Relaxed structures: P63/mmc Sr(10-11) on C2/m MgMoO4(110)

4 cells of Sr(10-11) on 3 of MgMoO4(110), with [1-210] along [1-12]; the film is strained by +2.6% and +0.6% in the plane and −1.3% along its normal. The learned potential PET-MAD placed the film on the substrate, for up to three pairs of terminations. DFT then relaxed up to 6 Å on each side of the interface, with the rest of the substrate held and the rest of the film rigid, and the same atoms of each slab alone.

The interface (Mg36Mo36O144Sr32), relaxed in r2SCAN+rVV10:
248
Lattice="-5.3281 6.8432 0 -15.332 -6.8432 0 0 0 43.2" pbc="T T F"
O -16.707 -2.013 6.518
O -9.82 -2.013 6.518
O -8.261 4.83 6.518
O -15.497 0.81 6.749
O -8.611 0.81 6.749
O -1.724 0.81 6.749
O -15.033 -4.3 6.773
O -13.474 2.544 6.773
O -6.587 2.544 6.773
O -12.198 -3.732 6.949
O -10.639 3.112 6.949
O -3.752 3.111 6.949
Mg -17.078 -3.96 6.978
Mg -10.191 -3.96 6.978
O -13.915 -1.476 6.953
O -7.028 -1.476 6.953
O -18.33 0.213 7.01
O -11.443 0.213 7.01
O -4.556 0.213 7.01
Mg -8.633 2.883 6.978
O -5.47 5.367 6.953
Mg -15.014 -6.355 7.145
Mg -13.455 0.488 7.145
Mg -6.568 0.488 7.145
Mo -16.727 -0.436 7.299
Mo -9.841 -0.436 7.299
Mo -2.954 -0.436 7.299
Mo -13.775 -3.164 7.449
Mo -12.217 3.679 7.449
Mo -5.33 3.679 7.449
O -17.217 -3.776 8.948
O -10.33 -3.776 8.948
O -8.772 3.067 8.948
O -16.433 -0.686 9.007
O -9.546 -0.686 9.007
O -2.66 -0.686 9.007
O -14.713 -6.191 9.103
O -13.155 0.652 9.103
O -6.268 0.652 9.103
O -13.981 -3.213 9.183
O -12.422 3.63 9.183
O -5.536 3.63 9.183
Mo -17.457 -3.848 10.666
Mo -10.571 -3.848 10.666
Mo -9.012 2.995 10.666
Mo -19.783 0.252 10.774
Mo -12.897 0.252 10.774
Mo -6.01 0.252 10.774
Mg -16.195 -0.646 11.042
Mg -9.308 -0.646 11.042
Mg -2.421 -0.646 11.042
O -18.22 -0.465 11.018
O -11.334 -0.465 11.018
O -4.447 -0.465 11.018
O -12.148 -3.311 11.129
O -14.135 -1.001 11.134
O -7.249 -1.001 11.134
O -10.59 3.532 11.129
O -3.703 3.532 11.129
O -5.69 5.842 11.134
Mg -14.13 -3.056 11.216
Mg -7.243 -3.056 11.216
O -15.749 1.319 11.15
O -8.863 1.319 11.15
O -1.976 1.319 11.15
Mg -5.685 3.787 11.216
O -16.233 -2.737 11.471
O -9.346 -2.737 11.471
O -7.788 4.106 11.471
O -14.44 -5.031 11.672
O -12.881 1.812 11.672
O -5.995 1.812 11.672
O -16.014 -0.581 13.147
O -9.128 -0.581 13.147
O -2.241 -0.581 13.147
O -14.221 -2.874 13.348
O -7.334 -2.874 13.348
O -5.776 3.969 13.348
Mg -16.324 -2.556 13.603
Mg -9.437 -2.556 13.603
Mg -7.879 4.287 13.603
O -16.315 -4.604 13.713
O -20.039 -0.083 13.746
O -13.152 -0.084 13.746
O -6.265 -0.083 13.746
O -14.757 2.24 13.713
O -7.87 2.239 13.713
O -12.225 -5.17 13.835
Mg -14.253 -4.961 13.756
O -18.316 -2.329 13.809
O -11.429 -2.329 13.809
O -10.666 1.673 13.835
O -3.779 1.673 13.835
Mg -12.694 1.882 13.756
Mg -5.808 1.882 13.756
O -9.87 4.514 13.809
Mo -15.981 0.965 14.078
Mo -9.094 0.965 14.078
Mo -2.208 0.965 14.078
Mo -13.024 -1.776 14.218
Mo -6.138 -1.776 14.218
Mo -4.579 5.067 14.218
O -16.361 -2.321 15.604
O -9.474 -2.321 15.604
O -7.916 4.522 15.604
O -14.005 -4.765 15.771
O -15.723 0.556 15.75
O -8.836 0.556 15.75
O -1.949 0.556 15.75
O -12.446 2.078 15.771
O -5.559 2.078 15.771
O -13.366 -1.888 15.918
O -6.48 -1.888 15.918
O -4.921 4.955 15.918
Mo -16.703 -2.433 17.304
Mo -9.816 -2.433 17.304
Mo -8.258 4.41 17.304
Mo -13.746 -5.174 17.444
Mo -12.188 1.669 17.444
Mo -5.301 1.669 17.444
O -18.299 -1.88 17.712
O -11.412 -1.88 17.712
O -4.525 -1.88 17.712
O -17.503 0.961 17.687
O -10.616 0.961 17.687
O -3.729 0.961 17.687
O -14.971 -6.448 17.809
O -16.575 -4.125 17.775
O -9.689 -4.125 17.775
O -13.412 0.395 17.809
O -6.526 0.395 17.809
Mg -15.474 0.752 17.766
Mg -8.588 0.752 17.766
Mg -1.701 0.752 17.766
O -8.13 2.718 17.775
Mg -13.403 -1.653 17.919
Mg -6.516 -1.653 17.919
Mg -4.958 5.19 17.919
O -15.506 -1.335 18.174
O -8.62 -1.334 18.174
O -7.061 5.509 18.174
O -13.713 -3.628 18.375
O -12.154 3.215 18.375
O -5.268 3.215 18.375
O -15.288 0.822 19.85
O -8.401 0.822 19.85
O -1.514 0.822 19.85
O -11.575 -3.697 20.079
O -13.494 -1.471 20.051
O -6.607 -1.471 20.051
O -12.181 1.243 20.126
O -5.049 5.372 20.051
O -10.002 3.188 20.218
Mg -8.71 -1.138 20.343
O -3.748 -0.932 20.279
O -3.143 3.157 20.311
Mg -7.099 5.67 20.312
O -15.603 -3.254 20.438
Mg -15.569 -1.179 20.431
O -5.493 1.22 20.4
Mg -5.164 3.235 20.409
Mg -11.999 3.259 20.45
O -7.187 3.616 20.4
O -13.944 -5.503 20.534
Mg -13.528 -3.512 20.532
O -8.744 -3.263 20.528
O -17.547 -0.889 20.468
Mo -8.512 2.424 20.65
Mo -16.947 -4.429 20.663
Mo -10.127 -4.423 20.656
Mo -19.146 -0.375 20.896
Mo -5.292 -0.447 20.878
Mo -12.344 -0.302 20.924
O -10.734 -1.009 20.979
O -8.386 -0.876 22.286
O -8.562 2.04 22.339
O -1.651 1.983 22.346
O -15.714 2.126 22.37
O -5.24 3.189 22.412
O -7.006 5.782 22.352
O -12.736 -3.017 22.546
O -15.604 -1.434 22.477
O -13.109 0.157 22.45
O -11.544 3.285 22.465
O -19.365 -0.516 22.626
O -5.157 -0.495 22.632
Mo -9.349 -1.541 23.592
Mg -14.721 2.003 24.047
O -8.375 -3.119 24.085
Mo -11.988 -3.021 24.142
Mo -16.333 -1.316 24.085
O -11.153 -1.123 24.06
Mo -5.615 3.073 24.097
Mo -6.83 5.511 24.055
Mg -8.351 1.578 24.202
Mg -1.912 1.999 24.231
Mo -11.812 3.007 24.169
Mg -13.349 -0.36 24.319
Mg -4.515 0.395 24.276
Mg -19.348 0.456 24.343
O -7.49 3.628 24.519
O -6.332 1.298 24.634
O -15.277 0.195 24.665
O -3.837 2.224 24.713
O -13.16 -4.648 24.824
O -16.639 -3.079 24.769
O -0.695 0.474 24.756
O -10.147 2.172 24.889
O -12.836 1.52 25.015
O -17.845 -0.681 25.111
O -3.074 -0.724 25.095
O -8.797 -0.346 25.073
O -5.288 4.79 25.092
O -10.593 -3.829 25.305
O -12.95 -1.925 25.394
O -6.304 -2.439 25.532
Sr -14.649 -3.293 26.189
Sr -10.923 0.227 26.164
Sr -9.316 4.045 26.161
Sr -3.305 4.137 26.29
Sr -16.926 1.124 26.387
Sr -6.855 -0.235 26.454
Sr -8.535 -3.352 26.631
Sr -1.374 -0.007 27.048
Sr -14.518 0.193 29.828
Sr -6.822 3.483 29.799
Sr -11.859 -3.185 29.869
Sr -4.254 0.081 29.978
Sr -16.292 -3.848 30.27
Sr -8.605 -0.481 30.349
Sr -18.914 -0.362 30.26
Sr -11.209 2.964 30.259
Sr -9.182 -3.794 33.113
Sr -11.846 -0.372 33.113
Sr -1.516 -0.372 33.113
Sr -4.18 3.05 33.113
Sr -13.478 -4.448 33.626
Sr -16.142 -1.026 33.626
Sr -5.812 -1.026 33.626
Sr -8.476 2.395 33.626
Sr -16.761 -4.351 36.328
Sr -19.425 -0.929 36.328
Sr -9.095 -0.929 36.328
Sr -11.759 2.493 36.328
Sr -13.393 -1.583 36.78
Sr -16.057 1.838 36.78
Sr -5.727 1.838 36.78
Sr -8.391 5.26 36.78

The strained slab of P63/mmc Sr(10-11) alone (Sr32), relaxed in r2SCAN+rVV10:
32
Lattice="-5.3281 6.8432 0 -15.332 -6.8432 0 0 0 24" pbc="T T F"
Sr -14.645 -2.657 6.959
Sr -17.309 0.765 6.959
Sr -6.979 0.765 6.959
Sr -9.643 4.186 6.959
Sr -8.614 -3.312 7.409
Sr -11.278 0.11 7.409
Sr -0.948 0.11 7.409
Sr -3.613 3.531 7.409
Sr -11.891 -3.212 10.117
Sr -14.555 0.209 10.117
Sr -4.225 0.209 10.117
Sr -6.889 3.631 10.117
Sr -16.199 -3.868 10.621
Sr -18.863 -0.446 10.621
Sr -8.533 -0.446 10.621
Sr -11.197 2.975 10.621
Sr -9.164 -3.78 13.374
Sr -11.828 -0.358 13.374
Sr -1.498 -0.358 13.374
Sr -4.163 3.064 13.374
Sr -13.461 -4.434 13.887
Sr -16.125 -1.012 13.887
Sr -5.795 -1.012 13.887
Sr -8.459 2.409 13.887
Sr -16.744 -4.337 16.588
Sr -19.408 -0.915 16.588
Sr -9.078 -0.915 16.588
Sr -11.742 2.507 16.588
Sr -13.376 -1.569 17.041
Sr -16.04 1.852 17.041
Sr -5.71 1.852 17.041
Sr -8.374 5.274 17.041
